Relaxed point defects in Hf3GeO8 (I-42m)

Each is one defect in a periodic cell, named by the atoms that it adds and removes. Nearby atoms may have rearranged, and its site needn't be the most stable one. Unless it was free, the lattice is the bulk crystal's, which may come from another functional.

One O vacancy (Ge5Hf15O39, charge +2), loosely relaxed in r2SCAN:
59
Lattice="7.4758 2.4919 -5.2211 -2.4919 7.4758 -5.2211 7.4758 2.4919 5.2211" pbc="T T T"
O 4.008 8.979 -8.796
Hf 4.962 7.444 -7.852
Hf 7.509 9.883 -7.939
O 1.467 8.443 -6.869
O 6.467 8.499 -6.931
O 6.061 6.089 -6.235
O 3.834 8.829 -6.177
O 8.911 8.872 -6.197
Hf 2.431 7.37 -5.306
Hf 7.497 7.518 -5.291
Ge 5.006 5.04 -5.246
Ge 9.946 9.936 -5.18
Ge 4.62 9.647 -4.828
O 6.227 9.089 -4.421
O 6.14 3.991 -4.34
O -1.007 6.138 -4.347
O 3.952 6.143 -4.306
O 8.904 6.063 -4.257
O 11.071 8.868 -4.293
O 8.912 11.062 -4.242
O 1.602 6.493 -3.589
O 6.462 6.606 -3.628
O 8.499 8.473 -3.598
O 3.622 8.668 -3.606
O 3.572 3.537 -3.531
O 8.437 3.461 -3.411
Hf 7.402 5.053 -2.737
Hf 7.464 9.965 -2.661
Hf 5.019 2.455 -2.57
Hf 2.482 4.962 -2.579
Hf 9.909 7.401 -2.616
Hf 4.972 7.416 -2.536
O 0.997 3.976 -1.657
O 6.038 3.987 -1.694
O 4.001 5.928 -1.656
O 10.942 8.913 -1.698
O 5.93 9.002 -1.732
O 10.73 3.934 -1.553
O 8.92 5.83 -1.602
O 6.349 6.439 -0.997
O 3.483 8.542 -0.97
O 8.565 8.473 -0.994
O 1.393 1.402 -0.88
O 3.612 3.531 -0.899
O 11.406 6.363 -0.897
Ge 2.509 2.467 0.031
Hf 4.996 4.978 -0.007
Ge 7.464 7.438 -0.014
Hf 10.051 5.084 0.136
O 6.588 3.782 0.809
O 3.586 1.382 1
O 8.602 6.449 0.956
O 6.022 6.042 1.596
O 4.047 3.967 1.72
O 9.029 4.07 1.67
Hf 7.441 4.977 2.597
Hf 4.821 2.447 2.788
O 6.457 3.45 3.495
Hf 7.474 2.508 5.206

One Hf vacancy (Ge5Hf14O40, charge -4), loosely relaxed in r2SCAN:
59
Lattice="7.4758 2.4919 -5.2211 -2.4919 7.4758 -5.2211 7.4758 2.4919 5.2211" pbc="T T T"
O 3.742 8.694 -8.82
Hf 5.061 7.544 -7.851
Hf 7.487 9.975 -7.891
O 1.556 8.394 -6.953
O 6.466 8.591 -6.799
O 3.962 8.85 -6.192
O 6.098 6.174 -6.079
O 8.908 8.941 -6.104
Ge 5.077 4.903 -5.302
Hf 2.585 7.419 -5.265
Hf 7.53 7.563 -5.183
Ge 4.984 9.964 -5.223
Ge 10.044 10.056 -5.149
O 8.947 6.214 -4.375
O 10.987 8.729 -4.378
O 8.779 11.081 -4.368
O 3.961 6.037 -4.344
O 6.101 8.944 -4.252
O 5.936 3.983 -4.057
O -0.948 5.982 -4.055
O 8.727 3.765 -3.6
O 3.612 8.484 -3.648
O 3.36 3.397 -3.497
O 11.466 6.419 -3.492
O 6.559 6.538 -3.493
O 1.63 6.566 -3.495
O 8.474 8.528 -3.492
Hf 4.976 2.474 -2.673
Hf 7.399 4.909 -2.629
Hf 2.494 4.979 -2.614
Hf 4.995 7.46 -2.556
Hf 9.968 7.473 -2.612
Hf 7.408 10.04 -2.595
O 0.907 4.117 -1.732
O 10.903 4.064 -1.734
O 4.075 5.845 -1.728
O 8.913 5.977 -1.735
O 11.022 8.97 -1.737
O 5.99 3.863 -1.579
O 6.257 8.717 -1.628
O 1.491 1.538 -1.17
O 3.489 8.422 -1.172
O 8.495 3.605 -0.973
O 3.544 3.516 -0.882
O 6.361 6.281 -0.858
O 8.707 8.496 -0.85
O 11.222 6.454 -0.849
Ge 7.384 7.549 -0.079
Hf 4.933 4.889 0.038
Hf 9.878 5.033 -0.044
Ge 2.414 2.394 0.076
O 3.686 1.373 0.853
O 8.503 6.416 0.877
O 6.363 3.51 0.971
O 8.855 3.974 1.576
O 5.904 5.918 1.728
Hf 5.055 2.412 2.627
Hf 7.464 4.99 2.666
O 6.202 3.736 3.597

One Hf vacancy (Ge5Hf14O40, charge -5, atomic moments summing to 0.7 μB), loosely relaxed in r2SCAN:
59
Lattice="7.4758 2.4919 -5.2211 -2.4919 7.4758 -5.2211 7.4758 2.4919 5.2211" pbc="T T T"
O 3.798 8.696 -8.791
Hf 7.502 10.017 -7.925
Hf 5.125 7.53 -7.835
O 1.518 8.392 -6.976
O 6.486 8.646 -6.785
O 3.967 8.832 -6.181
O 8.925 8.948 -6.101
O 6.064 6.287 -6.049
Ge 5.088 4.908 -5.35
Hf 2.582 7.397 -5.287
Hf 7.535 7.571 -5.188
Ge 4.984 9.964 -5.235
Ge 10.064 10.057 -5.163
O 3.95 6.025 -4.369
O 8.944 6.222 -4.389
O 10.994 8.724 -4.392
O 8.862 11.151 -4.4
O 6.072 8.946 -4.211
O 5.915 4.02 -4.037
O -0.927 5.944 -4.04
O 3.542 8.449 -3.679
O 8.668 3.761 -3.571
O 3.364 3.404 -3.503
O 11.472 6.393 -3.491
O 1.626 6.561 -3.501
O 6.563 6.569 -3.477
O 8.467 8.557 -3.493
Hf 4.959 2.435 -2.704
Hf 7.337 4.92 -2.612
Hf 2.49 4.978 -2.636
Hf 4.973 7.515 -2.572
Hf 9.966 7.474 -2.611
Hf 7.328 10.028 -2.573
O 10.939 4.067 -1.756
O 8.896 5.971 -1.766
O 11.038 8.977 -1.768
O 0.916 4.09 -1.741
O 4.07 5.868 -1.743
O 5.974 3.806 -1.56
O 13.566 6.356 -1.517
O 6.364 8.583 -1.52
O 1.44 1.507 -1.155
O 3.543 8.453 -1.158
O 8.489 3.621 -0.963
O 3.532 3.508 -0.879
O 6.396 6.166 -0.826
O 11.149 6.504 -0.845
O 8.784 8.446 -0.847
Hf 9.878 5.06 -0.065
Ge 7.374 7.546 -0.13
Hf 4.927 4.883 0.035
Ge 2.399 2.397 0.059
O 3.604 1.306 0.824
O 8.516 6.437 0.852
O 6.389 3.506 1.013
O 8.927 4.011 1.537
O 5.9 5.883 1.744
Hf 5.124 2.426 2.648
Hf 7.488 4.926 2.653

One Ge vacancy (Ge4Hf15O40, charge -4), loosely relaxed in r2SCAN:
59
Lattice="7.4758 2.4919 -5.2211 -2.4919 7.4758 -5.2211 7.4758 2.4919 5.2211" pbc="T T T"
O 3.995 8.988 -8.82
Hf 7.448 10.007 -7.755
Hf 4.918 7.593 -7.7
O 1.356 8.448 -6.973
O 6.517 8.442 -6.858
O 3.719 8.779 -6.312
O 6.052 6.046 -6.082
O 8.882 8.871 -6.145
Hf 2.497 7.542 -5.303
Ge 10.004 9.954 -5.275
Ge 4.97 4.946 -5.17
Hf 7.406 7.481 -5.143
O 8.907 11.039 -4.363
O 6.049 3.838 -4.27
O 8.873 6.048 -4.292
O -1.061 6.128 -4.267
O 3.888 6.067 -4.299
O 11.063 8.902 -4.293
O 6.17 8.703 -4.135
O 8.47 3.474 -3.603
O 11.391 6.483 -3.568
O 3.46 8.434 -3.589
O 8.546 8.469 -3.57
O 3.509 3.484 -3.52
O 6.505 6.341 -3.472
O 1.479 6.486 -3.519
Hf 5.026 7.502 -2.69
Hf 7.359 9.9 -2.746
Hf 2.492 4.982 -2.613
Hf 9.966 7.474 -2.611
Hf 5.01 2.448 -2.536
Hf 7.542 4.864 -2.482
O 11.102 4.013 -1.754
O 0.99 3.969 -1.706
O 3.992 5.998 -1.704
O 8.972 6.052 -1.655
O 10.959 8.898 -1.657
O 5.942 4.015 -1.638
O 5.965 8.977 -1.626
O 8.74 3.677 -1.093
O 1.345 1.429 -0.957
O 3.636 8.538 -0.957
O 3.574 3.588 -0.925
O 6.399 6.415 -0.861
O 11.39 6.381 -0.931
O 8.538 8.57 -0.932
Ge 2.455 2.503 -0.055
Hf 9.964 4.912 -0.083
Ge 7.486 7.511 0.05
Hf 4.985 9.965 -0.003
Hf 5.054 4.979 0.079
O 3.554 1.419 0.857
O 8.57 6.39 0.92
O 6.289 3.754 1.088
O 9.001 4.025 1.634
O 5.956 6.117 1.749
Hf 5.104 2.556 2.474
Hf 7.435 4.957 2.531
O 6.493 3.484 3.597

One Ge vacancy (Ge4Hf15O40, charge -3, atomic moments summing to 0.8 μB), loosely relaxed in r2SCAN:
59
Lattice="7.4758 2.4919 -5.2211 -2.4919 7.4758 -5.2211 7.4758 2.4919 5.2211" pbc="T T T"
O 3.982 8.964 -8.827
Hf 4.932 7.561 -7.729
Hf 7.418 9.972 -7.731
O 1.339 8.466 -6.949
O 6.503 8.42 -6.833
O 3.723 8.78 -6.318
O 6.078 6.036 -6.084
O 8.87 8.894 -6.14
Hf 2.504 7.547 -5.316
Ge 9.974 9.982 -5.257
Ge 4.97 4.941 -5.196
Hf 7.429 7.478 -5.108
O 6.024 3.801 -4.318
O 3.892 6.065 -4.314
O 8.953 6.076 -4.254
O 11.06 8.903 -4.336
O 8.884 11.051 -4.33
O -1.111 6.064 -4.239
O 6.185 8.704 -4.124
O 8.467 3.457 -3.594
O 3.489 8.446 -3.597
O 3.489 3.491 -3.519
O 6.527 6.323 -3.486
O 1.467 6.507 -3.517
O 8.576 8.471 -3.548
Hf 5.072 7.523 -2.72
Hf 7.377 9.887 -2.727
Hf 5 2.437 -2.559
Hf 2.499 5.013 -2.635
Hf 10.011 7.428 -2.629
Hf 7.563 4.859 -2.471
O 1.016 4.009 -1.668
O 5.936 4.018 -1.661
O 11.052 3.99 -1.715
O 4.005 6.021 -1.723
O 10.956 8.896 -1.685
O 8.97 6.06 -1.63
O 5.969 8.979 -1.606
O 8.702 3.674 -1.063
O 3.58 8.577 -0.962
O 1.316 1.48 -0.923
O 3.569 3.614 -0.935
O 6.399 6.42 -0.873
O 11.376 6.376 -0.945
O 8.535 8.578 -0.916
Hf 9.932 4.921 -0.056
Ge 2.484 2.509 -0.038
Hf 14.931 4.985 -0.011
Hf 4.965 5.062 -0.047
Ge 7.482 7.516 0.046
O 3.592 1.448 0.876
O 6.321 3.76 0.958
O 8.539 6.391 0.957
O 4.054 4.003 1.65
O 8.981 4.01 1.656
O 5.934 5.984 1.751
Hf 5.032 2.454 2.551
Hf 7.512 5.025 2.611
O 6.505 3.469 3.492

One interstitial O atom (Ge5Hf15O41, charge -2), loosely relaxed in r2SCAN:
61
Lattice="7.4758 2.4919 -5.2211 -2.4919 7.4758 -5.2211 7.4758 2.4919 5.2211" pbc="T T T"
O 4.078 8.997 -8.881
Hf 7.43 9.872 -7.903
Hf 4.774 7.424 -7.829
O 6.399 8.388 -6.975
O 3.896 5.977 -6.616
O 3.862 8.892 -6.199
O 8.882 8.862 -6.19
O 6.304 5.882 -6.081
Ge 4.945 4.963 -5.313
Hf 7.477 7.401 -5.281
Hf 2.494 7.472 -5.291
Ge 9.964 9.966 -5.291
O -1.001 6.154 -4.392
O 5.967 8.77 -4.404
O 6.041 3.888 -4.296
O 8.893 6.052 -4.295
O 11.042 8.887 -4.315
O 8.892 11.046 -4.314
O 3.923 6.024 -4.221
O 1.519 6.463 -3.602
O 8.369 8.436 -3.648
O 3.461 8.488 -3.61
O 3.453 3.426 -3.467
O 8.437 3.461 -3.538
O 6.505 6.493 -3.537
O 11.489 6.541 -3.466
Hf 5.03 2.376 -2.687
Hf 5.023 7.563 -2.685
Hf 9.923 7.606 -2.672
Hf 2.597 5.015 -2.576
Hf 7.481 4.984 -2.627
Hf 7.688 10.024 -2.592
O 9.959 9.948 -2.323
O 0.997 4.051 -1.771
O 6.057 9.042 -1.757
O 10.895 3.863 -1.663
O 5.909 3.963 -1.718
O 9.034 6.01 -1.712
O 4.044 6.103 -1.659
O 3.6 1.508 -1.399
O 8.591 8.547 -0.961
O 3.561 8.579 -0.977
O 1.193 1.558 -0.875
O 8.504 3.583 -0.946
O 6.435 6.378 -0.944
O 3.417 3.924 -0.789
O 11.52 6.047 -0.795
Ge 2.528 2.504 -0.093
Ge 7.443 2.492 -0.009
Hf 9.951 4.947 -0.004
Hf 4.995 5.014 -0.004
Ge 7.5 7.462 -0.007
O 6.395 3.628 0.879
O 8.543 6.322 0.882
O 3.546 1.441 0.998
O 9 3.922 1.683
O 5.949 6.033 1.689
Hf 4.872 2.458 2.643
Hf 7.474 4.982 2.62
O 6.479 3.415 3.448
Hf 7.472 2.553 5.155

One interstitial O atom (Ge5Hf15O41, charge -1, atomic moments summing to 0.9 μB), loosely relaxed in r2SCAN:
61
Lattice="7.4758 2.4919 -5.2211 -2.4919 7.4758 -5.2211 7.4758 2.4919 5.2211" pbc="T T T"
O 4.067 9.026 -8.85
Hf 4.866 7.461 -7.857
Hf 7.437 9.901 -7.876
O 6.427 8.408 -6.941
O 3.876 8.897 -6.173
O 8.878 8.862 -6.181
O 6.237 5.923 -6.11
Ge 4.952 4.966 -5.293
Hf 7.473 7.413 -5.271
Hf 2.488 7.476 -5.257
Ge 9.964 9.963 -5.286
O 6.039 3.894 -4.293
O 3.906 6.038 -4.267
O -1.037 6.119 -4.346
O 8.907 6.062 -4.291
O 6.014 8.821 -4.349
O 11.032 8.897 -4.292
O 8.898 11.027 -4.288
O 8.455 3.476 -3.551
O 1.507 6.471 -3.586
O 8.386 8.411 -3.627
O 3.474 8.477 -3.588
O 3.46 3.448 -3.51
O 6.493 6.483 -3.55
O 11.488 6.513 -3.511
Hf 5.029 2.457 -2.682
Hf 5.016 7.533 -2.656
Hf 9.918 7.506 -2.683
Hf 2.558 5.003 -2.589
Hf 7.475 4.98 -2.627
Hf 7.588 9.976 -2.632
O 9.973 9.957 -2.224
O 10.925 3.892 -1.666
O 0.985 4.041 -1.75
O 5.927 3.988 -1.705
O 9.018 5.976 -1.703
O 4.018 6.07 -1.664
O 6.025 9.028 -1.722
O 3.638 1.41 -1.513
O 11.316 8.545 -1.516
O 8.576 8.542 -0.951
O 3.569 8.575 -0.961
O 1.236 1.541 -0.892
O 8.525 3.569 -0.949
O 6.417 6.393 -0.949
O 3.46 3.825 -0.846
O 11.485 6.134 -0.845
Ge 2.517 2.501 -0.072
Ge 7.458 2.495 0.004
Hf 9.96 4.949 -0.004
Hf 4.988 5.01 -0.005
Ge 7.487 7.464 0.003
O 6.397 3.622 0.893
O 8.548 6.336 0.892
O 3.565 1.428 0.952
O 8.984 3.938 1.666
O 5.965 6.023 1.666
Hf 4.913 2.465 2.633
Hf 7.473 4.98 2.612
O 6.485 3.428 3.473
Hf 7.475 2.545 5.17

One interstitial Hf atom (Ge5Hf16O40, charge +4), loosely relaxed in r2SCAN:
61
Lattice="7.4758 2.4919 -5.2211 -2.4919 7.4758 -5.2211 7.4758 2.4919 5.2211" pbc="T T T"
O 3.93 9.031 -8.797
Hf 4.948 7.509 -7.943
Hf 7.453 10.007 -7.753
O 3.476 6.625 -6.85
O 6.395 8.474 -6.892
O 1.345 8.545 -6.728
O 6.035 6.046 -6.193
O 3.82 8.983 -6.14
O 8.814 8.987 -6.041
Ge 9.887 10.283 -5.294
Ge 5.002 4.962 -5.199
Hf 7.108 7.481 -5.227
Hf 9.959 7.496 -5.168
Hf 2.518 7.56 -5.174
O 8.87 5.916 -4.417
O 11.049 9.078 -4.421
O 6.121 3.943 -4.282
O -1.152 6.067 -4.282
O 3.865 6.05 -4.3
O 6.049 8.925 -4.254
O 8.824 11.028 -4.117
O 3.54 3.456 -3.599
O 8.516 3.475 -3.581
O 1.425 6.548 -3.601
O 6.383 6.487 -3.568
O 11.338 6.735 -3.587
O 8.585 8.259 -3.59
O 3.486 8.49 -3.528
Hf 2.483 5.004 -2.961
Hf 7.496 4.989 -2.717
Hf 7.477 9.919 -2.651
Hf 4.986 2.488 -2.528
Hf 4.913 7.474 -2.519
Hf 9.955 7.494 -2.197
O 6.044 4.025 -1.67
O 5.996 8.957 -1.683
O 1.124 4.166 -1.608
O 3.841 5.842 -1.61
O 8.966 5.873 -1.626
O 11.097 3.948 -1.507
O 1.329 1.378 -1.001
O 6.401 6.457 -0.97
O 3.634 8.633 -1.001
O 8.612 3.515 -0.922
O 11.352 6.431 -0.933
O 8.561 8.557 -0.936
O 3.624 3.51 -0.818
Ge 2.549 2.218 -0.065
Ge 7.466 2.508 -0.006
Hf 9.923 4.934 0.046
Hf 5.329 5.022 -0.007
Ge 7.44 7.535 0.025
O 8.578 6.444 0.921
O 6.39 3.57 0.967
O 3.619 1.47 1.105
O 6.064 6.015 1.648
O 8.953 4.008 1.693
Hf 4.968 2.579 2.575
Hf 7.529 5.027 2.703
O 6.444 3.549 3.542
Hf 7.468 2.51 5.205

One interstitial Hf atom (Ge5Hf16O40, charge +3, atomic moments summing to 0.9 μB), loosely relaxed in r2SCAN:
61
Lattice="7.4758 2.4919 -5.2211 -2.4919 7.4758 -5.2211 7.4758 2.4919 5.2211" pbc="T T T"
O 3.935 9.046 -8.781
Hf 4.952 7.517 -7.928
Hf 7.472 10.011 -7.743
O 6.418 8.476 -6.892
O 3.483 6.609 -6.848
O 1.361 8.508 -6.746
O 6.052 6.054 -6.196
O 3.832 8.972 -6.135
O 8.828 9.041 -6.07
Ge 9.9 10.289 -5.278
Hf 7.468 2.511 -5.23
Ge 5.009 4.978 -5.209
Hf 2.521 7.544 -5.178
Hf 7.21 7.484 -5.225
Hf 9.956 7.496 -5.188
O 8.881 5.88 -4.385
O 11.038 9.112 -4.389
O 6.121 3.948 -4.291
O -1.154 6.061 -4.288
O 3.877 6.059 -4.297
O 6.064 8.933 -4.253
O 8.821 11.055 -4.129
O 3.537 3.466 -3.601
O 8.512 3.458 -3.564
O 1.431 6.542 -3.601
O 6.404 6.49 -3.57
O 11.348 6.704 -3.571
O 8.572 8.29 -3.571
O 3.489 8.483 -3.524
Hf 2.483 5.002 -2.937
Hf 7.488 4.98 -2.704
Hf 7.472 9.913 -2.658
Hf 4.967 2.486 -2.52
Hf 4.926 7.461 -2.528
Hf 9.957 7.495 -2.234
O 6.02 4.023 -1.673
O 5.992 8.953 -1.683
O 1.114 4.154 -1.625
O 3.85 5.853 -1.623
O 8.958 5.889 -1.626
O 11.079 3.988 -1.526
O 1.329 1.364 -0.998
O 6.384 6.448 -0.973
O 3.63 8.647 -1
O 8.602 3.527 -0.917
O 11.35 6.443 -0.924
O 8.563 8.546 -0.925
O 3.609 3.458 -0.848
Ge 2.537 2.211 -0.054
Ge 7.465 2.51 0.006
Hf 5.236 5.013 -0.003
Hf 9.922 4.952 0.042
Ge 7.43 7.519 0.014
O 8.566 6.439 0.922
O 6.378 3.563 0.971
O 3.621 1.444 1.091
O 6.042 6.013 1.65
O 8.956 4.015 1.697
Hf 4.973 2.583 2.563
Hf 7.516 5.037 2.691
O 6.446 3.55 3.54

One interstitial Ge atom (Ge6Hf15O40, charge +4), loosely relaxed in r2SCAN:
61
Lattice="7.4758 2.4919 -5.2211 -2.4919 7.4758 -5.2211 7.4758 2.4919 5.2211" pbc="T T T"
O 4.027 8.93 -8.858
Hf 4.934 7.389 -7.996
Hf 7.307 9.993 -7.865
O 3.311 6.805 -7
O 6.41 8.402 -6.97
O 8.67 11.124 -6.664
O 5.9 5.929 -6.403
O 3.818 9.041 -6.136
O 9.054 8.498 -5.808
Hf 7.217 7.3 -5.488
Ge 9.906 10.097 -5.439
Ge 5.062 4.984 -5.084
Hf 2.451 7.685 -5.13
O 3.543 5.857 -4.643
O 8.784 6.006 -4.533
O 11.149 8.947 -4.534
Ge 9.966 7.477 -4.38
O 6.074 3.786 -4.287
O -1.088 6.179 -4.286
O 6.114 8.792 -4.319
O 8.927 10.861 -4.133
O 6.195 6.296 -3.878
O 8.434 3.533 -3.638
O 3.496 8.569 -3.584
O 3.501 3.353 -3.393
O 1.485 6.615 -3.395
O 11.197 6.79 -3.19
O 8.741 8.165 -3.189
Hf 7.525 5.071 -2.771
Hf 2.49 4.981 -2.723
Hf 5.024 7.631 -2.662
Hf 5.15 2.464 -2.641
Hf 7.635 9.901 -2.566
O 0.881 3.98 -1.918
O 4.097 5.989 -1.919
O 6.046 4.058 -1.751
O 9.147 5.659 -1.777
O 6.038 9.045 -1.725
Hf 9.967 7.476 -1.469
O 3.785 1.335 -1.443
O 6.555 6.528 -1.181
O 1.281 1.437 -1.019
O 3.697 8.533 -1.022
O 8.635 3.421 -0.918
O 11.488 6.189 -0.766
O 8.446 8.758 -0.767
O 3.402 3.963 -0.586
Hf 5.241 5.16 -0.268
Ge 2.551 2.363 -0.217
Hf 4.986 9.966 -0.065
Ge 7.475 2.492 0.07
Hf 10.001 4.775 0.094
Ge 7.396 7.473 0.134
O 8.911 6.599 0.584
O 6.342 3.666 0.903
O 3.53 1.599 1.089
O 6.263 6.162 1.343
O 8.966 3.889 1.639
Hf 7.439 4.829 2.553
Hf 4.823 2.557 2.655
O 6.42 3.417 3.497

One interstitial Ge atom (Ge6Hf15O40, charge +2), loosely relaxed in r2SCAN:
61
Lattice="7.4758 2.4919 -5.2211 -2.4919 7.4758 -5.2211 7.4758 2.4919 5.2211" pbc="T T T"
O 3.978 9.081 -8.795
Hf 4.928 7.546 -7.92
Hf 7.464 9.996 -7.782
O 1.509 8.371 -6.858
O 6.456 8.44 -6.914
O 3.511 6.554 -6.847
O 6.012 6.039 -6.197
O 3.888 8.92 -6.165
O 8.816 9.053 -6.06
Ge 9.854 10.408 -5.393
Hf 7.246 7.377 -5.276
Ge 4.974 4.987 -5.173
Hf 2.498 7.519 -5.179
Ge 4.991 9.957 -5.223
Ge 9.917 7.83 -4.947
O 8.711 5.856 -4.36
O 11.001 9.266 -4.424
O 6.104 3.944 -4.297
O -1.11 6.081 -4.288
O 3.859 6.07 -4.286
O 6.09 8.876 -4.283
O 8.825 11.129 -4.171
O 6.408 6.489 -3.594
O 3.497 8.515 -3.58
O 8.476 3.445 -3.536
O 3.484 3.501 -3.546
O 1.489 6.519 -3.519
O 11.402 6.643 -3.477
O 8.626 8.327 -3.534
Hf 2.488 4.99 -2.695
Hf 7.471 4.985 -2.699
Hf 4.962 7.507 -2.601
Hf 7.479 9.966 -2.623
Hf 4.947 2.476 -2.542
Hf 9.988 7.434 -2.19
O 0.976 4.042 -1.688
O 6.025 4 -1.684
O 3.989 5.96 -1.707
O 6.037 8.944 -1.672
O 8.964 5.844 -1.61
O 11.107 3.964 -1.536
O 3.651 8.718 -1.051
O 1.475 1.328 -0.976
O 6.4 6.395 -0.975
O 3.74 3.344 -0.918
O 8.636 3.494 -0.909
O 11.334 6.414 -0.868
O 8.604 8.475 -0.879
Hf 5.103 4.961 -0.087
Hf 0.041 0.056 -0.018
Ge 2.501 2.408 -0.006
Ge 7.42 7.473 0.025
Hf 9.899 4.964 0.08
O 6.38 3.579 0.912
O 8.532 6.397 0.95
O 3.564 1.434 1.047
O 5.938 6.009 1.595
O 8.935 3.985 1.689
Hf 5.007 2.569 2.56
Hf 7.445 5.049 2.585
O 6.487 3.555 3.52

One interstitial Ge atom (Ge6Hf15O40, charge +3, atomic moments summing to 0.9 μB), loosely relaxed in r2SCAN:
61
Lattice="7.4758 2.4919 -5.2211 -2.4919 7.4758 -5.2211 7.4758 2.4919 5.2211" pbc="T T T"
O 3.987 9.071 -8.794
Hf 4.915 7.521 -7.926
Hf 7.391 9.995 -7.837
O 6.436 8.447 -6.935
O 3.484 6.629 -6.814
O 1.422 8.489 -6.786
O 5.98 6.027 -6.229
O 3.847 8.971 -6.148
O 8.925 8.793 -5.993
Ge 9.855 10.273 -5.421
Hf 7.228 7.381 -5.348
Ge 4.983 4.98 -5.157
Hf 2.5 7.562 -5.14
Ge 9.962 7.639 -4.716
O 8.879 6.016 -4.482
O 11.052 9.197 -4.434
O 6.098 3.929 -4.286
O -1.099 6.139 -4.283
O 3.835 6.05 -4.3
O 6.097 8.868 -4.301
O 8.836 11.017 -4.176
O 8.497 3.548 -3.618
O 6.439 6.471 -3.639
O 3.51 8.541 -3.569
O 3.488 3.457 -3.545
O 1.49 6.55 -3.474
O 11.297 6.75 -3.46
O 8.7 8.274 -3.457
Hf 2.497 4.984 -2.677
Hf 7.454 4.994 -2.683
Hf 4.981 2.49 -2.558
Hf 4.991 7.517 -2.622
Hf 7.5 9.956 -2.628
Hf 9.965 7.462 -1.995
O 0.943 4.028 -1.735
O 6.013 4.032 -1.688
O 4.019 5.985 -1.733
O 6.027 8.973 -1.691
O 8.984 5.791 -1.617
O 11.117 3.834 -1.515
O 1.398 1.366 -1.023
O 6.431 6.445 -1.003
O 3.628 8.69 -1.039
O 3.639 3.512 -0.948
O 8.607 3.47 -0.938
O 11.367 6.366 -0.863
O 8.574 8.524 -0.832
Ge 2.543 2.355 -0.119
Hf 5.116 5.062 -0.113
Ge 7.461 2.499 0.028
Hf 9.917 4.903 0.086
Ge 7.417 7.477 0.084
O 6.336 3.607 0.921
O 8.582 6.401 0.925
O 3.589 1.507 1.045
O 5.995 6.062 1.556
O 8.925 3.943 1.655
Hf 4.97 2.559 2.579
Hf 7.448 5.015 2.566
O 6.45 3.542 3.513
Hf 7.482 2.541 5.176

One interstitial Ge atom (Ge6Hf15O40, charge +1, atomic moments summing to 0.9 μB), loosely relaxed in r2SCAN:
61
Lattice="7.4758 2.4919 -5.2211 -2.4919 7.4758 -5.2211 7.4758 2.4919 5.2211" pbc="T T T"
O 3.954 9.027 -8.796
Hf 4.986 7.552 -7.86
Hf 7.486 10.016 -7.762
O 3.524 6.546 -6.868
O 1.516 8.363 -6.875
O 6.504 8.465 -6.864
O 6.078 6.074 -6.19
O 3.909 8.902 -6.171
O 8.868 9.079 -6.094
Ge 9.901 10.331 -5.285
Hf 7.489 2.529 -5.214
Ge 5 5.01 -5.226
Hf 2.506 7.504 -5.197
Hf 7.384 7.451 -5.178
Ge 10.048 7.668 -5.098
O 10.994 9.178 -4.35
O 6.078 3.928 -4.31
O 8.659 5.749 -4.348
O -1.12 6.052 -4.268
O 3.863 6.073 -4.33
O 6.031 8.901 -4.252
O 8.808 11.137 -4.183
O 3.489 3.504 -3.567
O 6.403 6.475 -3.598
O 3.459 8.504 -3.559
O 8.44 3.393 -3.498
O 1.483 6.529 -3.532
O 11.386 6.625 -3.529
O 8.366 8.39 -3.399
Hf 2.515 5.026 -2.759
Hf 7.471 4.985 -2.679
Hf 4.94 2.469 -2.557
Hf 4.977 7.536 -2.632
Hf 7.422 10.004 -2.601
Hf 9.918 7.527 -2.337
O 4.047 5.961 -1.774
O 6.017 3.974 -1.689
O 1.045 4.065 -1.68
O 8.983 5.905 -1.656
O 11.053 4.014 -1.564
O 6.006 8.942 -1.62
O 1.452 1.31 -0.976
O 6.441 6.391 -0.987
O 3.612 8.7 -1.012
O 3.736 3.279 -0.908
O 8.608 3.544 -0.902
O 11.352 6.443 -0.924
O 8.628 8.501 -0.84
Hf 5.13 4.971 -0.084
Ge 2.485 2.353 0.007
Ge 7.47 2.5 -0.006
Hf 9.914 5.011 0.036
Ge 7.432 7.49 0.015
O 6.355 3.558 0.925
O 8.533 6.415 0.949
O 3.545 1.394 1.05
O 5.95 6.003 1.623
O 8.924 4.031 1.674
Hf 4.987 2.586 2.577
Hf 7.46 5.078 2.615
O 6.493 3.553 3.523

O in place of one Hf atom (Ge5Hf14O41, charge +2), loosely relaxed in r2SCAN:
60
Lattice="7.4758 2.4919 -5.2211 -2.4919 7.4758 -5.2211 7.4758 2.4919 5.2211" pbc="T T T"
Hf 7.307 9.884 -7.933
Hf 5.168 7.243 -7.765
O 4.079 9.062 -7.61
O 1.543 8.358 -6.923
O 3.512 6.425 -6.823
O 6.448 8.477 -6.74
O 6.044 6.008 -6.131
O 3.95 8.928 -6.141
O 8.902 8.859 -6.117
Hf 7.46 7.41 -5.26
Ge 4.944 4.945 -5.184
Hf 2.461 7.389 -5.229
Ge 5.177 10.005 -5.134
Ge 9.67 9.699 -4.768
O 9.002 6.297 -4.413
O 9.183 11.344 -4.373
O 3.895 6.028 -4.232
O 6.067 8.755 -4.213
O 11.242 9.112 -4.235
O 5.902 3.859 -4.117
O -1.098 5.867 -4.02
O 8.762 3.785 -3.772
O 3.24 3.526 -3.597
O 6.595 6.408 -3.59
O 1.463 6.528 -3.573
O 8.63 8.723 -3.579
O 3.523 8.392 -3.521
Hf 5.103 7.367 -2.67
Hf 4.692 2.607 -2.554
Hf 7.465 4.839 -2.644
Hf 2.485 5.126 -2.556
Hf 9.98 7.437 -2.57
Hf 7.344 9.942 -2.387
O 10.913 3.915 -1.769
O 0.89 4.122 -1.81
O 9.001 5.926 -1.766
O 5.884 3.998 -1.664
O 3.966 6.073 -1.594
O 6.095 8.691 -1.572
O 1.506 1.585 -1.308
O 8.497 3.532 -1.137
O 3.515 3.54 -0.987
O 6.393 6.27 -0.964
O 11.429 6.343 -0.988
O 8.548 8.492 -0.904
O 3.524 9.083 -0.888
Hf 9.982 4.996 -0.142
Ge 2.359 2.421 0.033
Hf 4.979 4.972 -0.034
Ge 7.307 7.496 -0.048
O 3.739 1.511 0.779
O 8.418 6.241 0.764
O 6.401 3.483 0.891
O 9.018 3.743 1.371
O 3.972 4.05 1.623
O 5.994 5.757 1.68
Hf 4.807 2.385 2.381
Hf 7.74 5.053 2.367
O 6.495 3.456 3.374
O 6.734 2.666 4.486
